Relaxed structures: amorphous La39Sc34Hf27 oxide

A learned potential made each cell by melting and quenching, and DFT then relaxed it at 0 K.

A cell of the glass, with its volume free (Hf10La15O62Sc13), relaxed in r2SCAN+rVV10:
100
Lattice="11.1156 0 0 0 11.1156 0 0 0 11.1156" pbc="T T T"
O 1.131 9.198 0.008
La 9.774 8.464 0.208
O 6.54 9.465 0.642
La 4.323 10.217 0.583
O 2.704 0.712 0.666
Hf 3.52 2.518 0.83
O 7.395 5.146 0.821
La 6.179 7.136 0.789
O 4.844 4.198 0.937
La 9.37 1.368 1.021
La 0.39 4.456 0.96
Sc 0.99 10.987 0.989
Sc 2.005 7.649 1.146
O 3.95 7.92 1.16
Sc 6.683 3.205 1.343
O 5.219 1.5 1.436
O 0.431 1.811 1.78
O 10.272 10.309 1.845
O 8.318 7.759 2.015
O 2.079 5.851 2.289
O 8.585 3.393 2.394
O 0.125 7.573 2.361
O 7.638 0.967 2.487
O 2.013 9.702 2.517
O 3.351 2.826 2.904
La 7.56 9.797 2.991
O 5.09 10.394 2.975
La 4.151 5.144 3.152
La 8.478 5.737 3.174
O 11.084 4.413 3.393
O 6.211 6.513 3.422
Hf 5.068 1.314 3.451
O 6.086 3.145 3.482
Sc 0.147 9.382 3.467
La 1.198 2.31 3.836
Hf 0.738 6.234 3.853
Sc 3.473 9.66 3.915
Hf 8.009 2.345 4.046
O 3.808 7.623 4.294
O 3.445 0.631 4.468
O 9.864 1.77 4.557
O 9.652 9.773 4.66
O 0.913 0.108 4.757
O 6.723 0.894 4.889
O 10.025 6.303 4.912
O 0.901 8.044 4.939
O 6.505 9.12 5.096
O 2.063 5.404 5.232
Hf 5.639 7.3 5.207
O 8.115 3.852 5.444
O 4.837 5.163 5.488
Hf 10.307 0.296 5.891
Sc 2.557 7.45 5.975
O 3.019 9.47 6.032
Hf 2.43 0.294 6.28
O 7.078 6.51 6.33
O 2.181 2.413 6.358
La 10.373 4.318 6.396
Sc 3.367 4.101 6.546
Sc 6.489 4.443 6.45
Hf 6.805 10.705 6.479
La 10.005 8.115 6.576
O 4.783 0.036 6.755
O 8.795 10.598 7.003
O 4.427 7.459 7.137
O 10.389 1.922 7.229
O 0.564 10.465 7.151
O 5.062 3.118 7.31
O 1.593 7.05 7.677
O 9.681 6.14 7.779
O 6.446 9.105 7.829
Sc 4.322 9.484 7.849
O 6.875 0.896 8.098
O 2.705 0.281 8.307
O 3.281 4.894 8.341
Sc 6.596 7.063 8.29
Sc 4.891 1.203 8.427
O 0.421 4.411 8.359
O 6.957 4.954 8.368
La 8.97 1.253 8.913
O 10.784 8.487 8.937
Sc 0.182 6.333 9.021
Hf 3.154 6.824 9.03
La 1.35 2.436 9.094
Hf 1.142 9.884 9.096
O 2.961 8.866 9.195
O 5.133 10.547 9.533
La 5.149 4.21 9.616
O 5.096 6.657 9.695
Sc 7.025 9.77 9.806
O 7.655 7.737 9.883
O 4.093 2.224 9.954
La 8.645 4.713 10.024
O 0.348 0.37 10.065
O 8.704 10.643 10.382
O 10.236 2.999 10.482
O 1.863 6.5 10.491
O 7.443 2.67 10.673
O 10.288 6.114 10.844
O 2.074 3.56 11.03

A cell of the glass, with its volume free (Hf10La15O62Sc13), relaxed in r2SCAN+rVV10:
100
Lattice="11.232 0 0 0 11.232 0 0 0 11.232" pbc="T T T"
Hf 4.83 7.624 0.125
O 10.846 4.821 0.19
O 9.403 1.802 0.274
O 7.721 4.269 0.297
O 2.805 8.175 0.309
La 7.925 9.065 0.251
O 4.788 1.192 0.52
O 9.17 6.987 0.624
Hf 1.358 3.825 1.095
La 7.154 1.415 1.174
O 5.672 9.148 1.18
O 1.209 10.498 1.221
Sc 9.439 3.602 1.299
O 4.885 6.155 1.461
Hf 10.911 6.549 1.664
O 3.19 3.324 1.806
O 8.448 10.718 1.889
La 10.658 0.457 2.016
La 7.283 5.933 1.98
O 0.026 2.84 2.242
O 1.343 5.504 2.31
La 3.681 1.138 2.64
O 9.72 5.342 2.743
O 8.293 2.781 2.754
O 11.203 8.157 2.784
O 7.933 7.992 2.879
La 2.146 9.009 2.889
O 6.015 0.898 3.155
O 1.818 0.089 3.531
La 3.784 5.312 3.452
La 6.544 9.724 3.46
O 3.595 7.543 3.751
O 6.308 4.922 3.979
O 4.351 10.173 4.41
La 0.004 4.221 4.474
La 9.628 8.284 4.489
O 10.436 10.918 4.534
La 6.823 2.607 4.569
O 4.04 1.933 4.85
O 2.235 4.373 4.985
Hf 1.057 0.083 5.356
O 0.877 2.096 5.381
O 6.26 8.005 5.412
O 1.648 9.233 5.427
Sc 4.245 8.097 5.526
O 8.032 10.015 5.476
O 0.244 6.505 5.604
Hf 6.641 5.952 5.738
O 8.586 6.521 5.734
O 4.612 6.033 5.768
O 8.816 2.011 5.884
Hf 4.49 0.151 5.985
Hf 2.704 2.861 6.147
Hf 9.285 0.12 6.204
O 6.109 1.151 6.495
O 7.13 4.048 6.615
O 2.665 0.59 6.699
O 10.433 4.295 6.748
Hf 1.161 7.864 6.776
O 10.345 8.366 6.904
O 4.304 3.749 7.047
Sc 9.993 6.23 7.078
O 4.689 9.655 7.083
O 11.155 11.025 7.117
O 3.09 7.421 7.171
Hf 8.846 3.284 7.476
La 7.016 8.879 7.643
Sc 4.455 5.711 7.82
O 6.338 6.496 7.792
Sc 5.798 2.668 7.913
O 1.987 2.94 8.067
O 8.707 10.739 8.078
O 10.213 2.118 8.541
Sc 10.374 9.577 8.537
O 0.387 6.343 8.605
O 1.348 8.873 8.669
Sc 3.618 8.904 8.663
O 9.016 5.192 8.801
La 1.449 0.803 8.859
O 7.626 2.484 8.898
O 4.645 1.447 9.022
La 0.326 3.973 9.152
O 5.402 4.347 9.303
O 8.999 8.232 9.304
O 3.873 6.942 9.518
O 5.422 9.136 9.625
Sc 8.919 0.991 9.675
Sc 7.118 5.204 9.807
O 3.018 10.509 9.881
Sc 9.947 6.671 10.085
Sc 1.93 6.76 10.119
O 10.847 10.723 10.112
Sc 5.072 11.131 10.225
O 7.208 11.229 10.468
La 3.889 3.112 10.569
O 2.206 4.914 10.654
O 1.497 2.385 10.813
O 6.688 6.875 10.831
Sc 1.341 9.52 10.839
O 0.319 7.593 11.085

A cell of the glass, with its volume free (Hf11La15O64Sc13), relaxed in r2SCAN+rVV10:
103
Lattice="11.2103 0 0 0 11.2103 0 0 0 11.2103" pbc="T T T"
O 4.548 2.317 0.289
Hf 2.477 6.413 0.295
La 9.104 7.08 0.338
O 9.382 4.685 0.448
O 10.227 0.527 0.528
O 1.544 11.05 0.488
O 4.432 6.899 0.579
O 7.635 10.956 0.633
Hf 8.497 1.554 1.048
O 7.16 5.864 0.989
Sc 0.064 4.45 1.149
O 2.132 8.355 1.115
O 7.192 3.067 1.255
O 0.976 2.582 1.547
O 6.302 8.641 1.586
La 0.11 9.815 1.79
O 1.933 5.32 1.935
O 9.231 8.666 2.097
La 3.281 3.028 2.151
Hf 5.672 6.698 2.155
La 3.944 9.845 2.155
O 9.739 2.996 2.284
Hf 8.179 4.494 2.27
O 5.015 4.803 2.547
Hf 7.595 10.011 2.471
O 3.624 0.833 2.658
O 9.789 5.768 2.799
O 8.48 0.603 2.922
Hf 0 2.043 3.389
O 0.161 0.121 3.516
O 4.448 7.643 3.501
O 7.185 6.526 3.635
O 5.965 10.52 3.564
O 2.142 9.449 3.677
Sc 9.195 7.396 3.84
La 2.237 6.952 3.871
O 7.736 3.707 4.123
O 1.656 2.75 4.167
O 8.255 9.192 4.442
O 10.988 8.251 4.725
La 3.882 0.576 4.833
La 5.58 4.755 4.924
La 7.742 1.347 4.965
Sc 0.705 10.102 4.991
O 10.088 2.222 5.137
La 6.123 8.368 5.112
O 4.119 2.859 5.281
O 0.492 5.225 5.326
O 3.281 5.507 5.309
La 9.485 4.44 5.62
Sc 2.151 3.878 5.789
O 9.166 6.791 5.923
O 4.54 9.824 5.95
O 5.908 0.882 6.243
O 10.345 10.771 6.203
O 2.029 11.03 6.204
Sc 9.286 9.114 6.297
Sc 0.246 6.926 6.361
O 2.107 7.897 6.372
O 5.827 6.476 6.504
O 6.711 3.376 6.714
O 7.423 9.201 7.133
Sc 10.362 1.49 7.156
Sc 4.838 2.502 7.188
O 1.121 2.618 7.242
Hf 3 9.454 7.172
O 8.413 0.896 7.578
O 3.429 3.952 7.642
Sc 5.87 10.548 7.554
O 9.479 3.349 7.747
O 10.617 8.207 7.721
La 3.804 6.304 7.914
O 3.955 0.674 7.963
Sc 1.832 0.9 8.077
O 1.072 5.773 8.088
La 7.608 6.666 8.162
O 4.542 8.862 8.303
Hf 7.59 2.577 8.42
O 1.894 10.155 8.689
O 11.103 0.815 8.959
Sc 1.852 3.842 9.029
O 5.642 2.482 9.093
O 7.598 4.434 9.325
O 9.7 6.133 9.309
O 5.65 6.433 9.348
Hf 0.223 7.2 9.312
O 6.17 11.022 9.449
O 2.29 7.589 9.713
La 9.027 10.707 9.722
O 2.442 1.857 9.766
Sc 9.62 4.156 9.751
O 8.01 8.398 9.938
Hf 4.474 0.994 10.048
O 8.564 2.006 10.192
O 3.08 4.906 10.271
O 0.273 3.537 10.373
La 5.734 8.667 10.388
O 11.135 8.936 10.539
Hf 2.048 9.514 10.538
La 5.689 4.377 10.798
Sc 0.624 1.499 10.933
O 3.955 10.316 10.903
O 0.386 6.252 11.201

A cell of the glass, with its volume free (Hf10La15O62Sc13), relaxed in r2SCAN+rVV10:
100
Lattice="11.193 0 0 0 11.193 0 0 0 11.193" pbc="T T T"
O 5.73 8.091 0.209
O 8.43 7.83 0.3
O 7.864 4.968 0.375
O 0.146 7.282 0.462
Sc 7.013 10.173 0.469
La 10.312 4.66 0.712
O 0.661 2.641 0.909
O 3.116 8.381 0.873
La 3.859 4.316 1.021
O 7.469 0.968 1.145
La 10.051 0.826 1.509
O 8.744 9.954 1.568
La 4.087 0.734 1.739
Hf 1.782 6.911 1.676
Hf 9.775 8.148 1.744
O 0.215 9.53 1.779
O 9.076 3.061 1.903
O 6.03 3.586 1.914
O 1.129 5.07 2.006
Sc 5.012 8.059 2.222
Sc 7.57 5.107 2.408
O 9.473 6.171 2.397
O 6.028 9.819 2.361
O 3.678 6.291 2.469
O 3.281 2.703 2.714
Sc 7.35 2.012 2.906
O 6.548 6.81 2.913
La 1.085 3.06 3.35
O 2.985 10.571 3.319
O 0.237 0.641 3.407
Sc 7.83 9.937 3.454
O 5.596 1.201 3.581
O 1.484 7.621 3.56
Sc 1.109 9.959 3.57
O 9.337 8.567 3.67
O 8.527 0.588 3.752
O 7.479 3.845 4.061
O 4.515 8.139 4.232
La 4.781 3.287 4.51
Hf 3.277 6.46 4.518
O 2.538 4.568 4.662
O 10.611 4.562 4.691
La 10.681 7.046 4.847
Sc 6.332 7.3 4.948
La 4.674 10.551 4.921
O 6.902 9.334 5.181
O 5.054 5.692 5.293
Hf 8.796 4.304 5.437
O 0.178 9.537 5.414
La 10.116 0.646 5.518
O 8.298 6.357 5.638
O 3.691 1.399 5.849
O 0.962 2.068 5.78
O 2.26 6.963 6.171
O 6.206 2.438 6.292
O 9.28 2.629 6.325
O 2.868 10.008 6.565
La 1.365 4.088 6.678
Sc 2 0.627 6.789
O 5.224 7.94 6.927
O 10.822 5.815 7.104
O 3.746 3.865 7.234
O 8.471 0.283 7.371
Hf 3.247 8.212 7.407
Hf 4.676 2.098 7.536
O 7.935 4.528 7.452
O 9.353 8.3 7.494
Sc 0.006 9.274 7.454
O 0.128 0.08 7.625
La 7.009 9.595 7.578
Sc 7.788 2.323 7.663
La 5.39 5.365 7.849
Hf 8.952 6.248 7.761
O 5.333 0.117 7.973
O 2.872 1.247 8.533
O 1.41 8.305 8.514
O 3.479 6.563 8.653
O 5.985 2.972 8.844
O 7.353 7.148 8.859
Sc 9.659 0.28 9.099
O 1.05 3.681 9.282
La 0.96 6.103 9.312
O 3.836 9.107 9.338
O 8.682 2.025 9.513
O 10.528 9.568 9.466
O 9.82 6.256 9.589
Hf 4.097 11.049 9.581
Sc 9.078 8.352 9.703
O 7.964 10.081 9.784
Hf 1.568 2.066 10.408
O 5.249 5.657 10.435
O 0.006 0.66 10.488
Hf 4.038 7.355 10.478
Sc 7.017 6.581 10.793
La 1.164 9.621 10.809
La 6.997 2.771 10.936
O 2.622 0.132 10.979
O 5.426 0.112 10.954
O 3.475 2.511 10.995
O 2.565 6.064 11.075

A cell of the glass, with its volume free (Hf11La15O64Sc13), relaxed in r2SCAN+rVV10:
103
Lattice="11.2413 0 0 0 11.2413 0 0 0 11.2413" pbc="T T T"
Sc 0.083 0.77 0.097
O 10.716 2.73 0.061
O 7.195 6.407 0.122
Sc 6.873 8.303 0.089
O 2.138 0.364 0.166
La 0.924 8.053 0.243
La 3.907 2.206 0.28
O 2.004 3.955 0.318
O 8.029 4.052 0.476
Hf 9.169 5.74 0.972
O 5.231 9.022 1.12
O 4.539 4.385 1.232
O 9.432 0.369 1.259
O 6.276 1.745 1.442
O 2.66 9.154 1.424
O 10.175 7.535 1.461
Sc 0.741 3.398 1.728
Hf 9.642 9.63 1.706
O 2.744 6.502 1.924
O 7.756 8.819 1.857
O 0.679 1.344 2.011
O 10.647 4.911 2.107
Hf 1.973 10.955 2.198
O 3.841 0.442 2.41
La 6.601 3.825 2.449
O 0.291 9.59 2.434
Hf 4.079 8.155 2.595
La 6.322 10.987 2.577
O 8.039 5.796 2.682
O 2.396 3.316 2.969
Hf 3.633 4.842 3.138
O 5.165 6.467 3.103
Sc 7.006 7.495 3.284
La 0.75 7.307 3.451
O 8.973 10.34 3.578
La 10.245 1.144 3.712
O 8.349 2.638 3.684
O 5.589 9.005 3.81
O 4.911 3.572 4.041
O 1.549 0.056 4.179
La 9.387 4.713 4.338
O 2.891 8.442 4.277
La 3.534 1.632 4.531
O 11.198 3.157 4.618
O 5.751 0.586 4.695
O 2.647 5.5 4.823
O 8.104 7.468 4.9
O 0.061 5.803 5.019
O 11.035 8.594 5.194
O 7.38 4.61 5.62
Sc 1.565 9.888 5.663
La 7.077 2.212 5.768
La 9.089 9.646 5.81
O 9.208 0.935 5.887
Sc 3.486 6.99 5.865
Hf 1.09 4.121 5.982
La 5.147 9.798 6.143
O 5.499 7.155 6.323
O 3.214 11.038 6.283
O 2.719 3.033 6.419
Hf 7.361 6.409 6.475
Sc 11.102 6.99 6.626
O 1.765 7.877 6.614
O 0.446 10.82 7.041
O 9.336 6.116 7.116
O 5.352 2.622 7.381
O 0.106 2.827 7.401
O 6.573 11.096 7.42
O 0.93 5.484 7.541
O 7.88 8.324 7.489
O 3.524 5.954 7.641
Hf 9.955 1.287 7.707
O 3.876 8.528 7.852
La 2.187 1.121 8.022
Sc 3.966 3.979 8.009
O 9.324 10.595 8.172
O 8.286 2.054 8.456
Hf 2.177 7.333 8.549
O 10.805 7.927 8.482
O 7.077 6.001 8.578
Sc 5.111 7.07 8.666
Hf 6.02 1.309 8.814
Sc 7.549 9.871 8.86
Hf 8.996 7.055 8.967
Sc 11.076 9.94 8.979
O 2.733 3.081 9.206
O 0.048 0.83 9.301
O 4.219 0.663 9.392
O 1.711 9.151 9.473
La 0.45 4.122 9.605
O 5.94 8.716 9.578
O 4.759 5.116 9.715
O 6.949 0.05 10.19
O 6.063 2.798 10.167
Sc 6.645 4.776 10.228
O 9.808 5.744 10.25
O 1.487 6.183 10.153
O 3.64 7.378 10.195
O 8.558 8.608 10.194
La 3.902 9.753 10.417
La 8.24 1.842 11.132
O 10.818 9.937 11.061
Sc 3.298 5.557 11.195

A cell of the glass, with its volume free (Hf10La15O62Sc13), relaxed in r2SCAN+rVV10:
100
Lattice="11.1172 0 0 0 11.1172 0 0 0 11.1172" pbc="T T T"
La 9.74 4.451 0.099
O 8.83 7.236 0.217
Hf 5.094 2.106 0.337
O 3.536 3.697 0.325
O 0.188 9.679 0.526
O 0.431 6.103 0.574
O 3.348 6.646 0.667
O 6.439 8.34 0.773
Hf 10.609 7.882 0.945
O 6.561 0.891 1.016
Sc 9.976 11.061 1.014
Sc 2.08 2.298 1.086
La 5.244 5.315 1.398
O 3.761 1.187 1.64
O 0.763 3.794 1.594
O 2.827 9.629 1.743
La 5.241 10.098 1.716
O 0.751 0.799 1.82
Sc 7.856 7.765 2.059
O 8.838 3.62 2.178
O 5.505 2.998 2.281
Hf 2.773 7.671 2.264
O 9.367 9.238 2.259
O 9.056 0.868 2.624
Sc 0.523 5.555 2.649
O 9.703 6.593 2.592
O 0.805 7.788 2.648
Sc 7.408 2.186 2.654
O 6.705 6.323 3.093
Sc 2.177 11.092 3.065
La 10.812 2.4 3.232
O 2.422 5.82 3.159
O 6.861 9.041 3.326
O 2.224 2.163 3.498
O 4.17 8.001 3.634
Hf 4.166 2.331 3.739
Sc 8.291 10.415 3.651
O 4.004 0.087 4.112
La 8.605 5.137 4.063
O 6.854 0.662 4.228
O 4.312 4.313 4.211
O 11.011 4.692 4.332
O 7.303 3.224 4.44
Sc 6.022 7.707 4.61
O 1.274 10.138 4.648
La 10.735 8.215 4.845
Hf 2.956 5.621 5.099
O 9.175 9.97 5.325
O 10.358 1.974 5.44
Sc 5.434 0.193 5.594
O 4.792 2.176 5.729
O 8.057 7.283 5.705
O 1.764 7.187 5.786
La 3.162 9.134 5.82
O 4.575 6.525 5.933
O 5.694 9.253 5.869
La 5.878 4.369 6.038
La 8.188 1.908 6.262
O 8.751 4.497 6.345
O 2.439 4.239 6.363
La 0.032 0.113 6.677
La 0.076 3.915 6.716
Sc 7.664 9.344 7.041
O 0.087 8.929 7.11
O 10.714 6.19 7.311
O 3.797 11.076 7.271
O 6.587 0.13 7.368
Hf 8.662 6.209 7.461
O 1.27 2.003 7.642
O 6.649 5.944 7.705
La 3.485 2.458 7.85
O 6.983 2.953 7.925
O 8.983 10.683 7.851
Hf 1.074 7.39 8.065
O 9.78 2.161 8.207
O 2.831 8.568 8.152
O 4.717 4.372 8.376
O 8.596 8.056 8.435
La 4.464 6.805 8.516
O 6.138 8.844 8.678
Hf 5.086 10.578 8.701
O 2.268 5.999 9.011
O 0.282 10.958 9.093
Hf 6.625 4.448 9.218
Sc 9.983 9.459 9.161
O 8.578 5.102 9.268
O 5.243 1.342 9.549
Hf 0.268 1.888 9.478
La 8.014 1.103 9.562
O 0.256 8.017 9.77
O 0.599 3.859 9.923
Sc 7.244 7.809 10.161
O 5.985 6.164 10.325
O 2.09 1.407 10.38
La 2.078 10.052 10.399
O 4.39 10.095 10.512
O 8.779 10.266 10.591
Sc 2.005 5.146 10.771
O 9.903 1.766 10.951
O 6.557 3.519 11.012
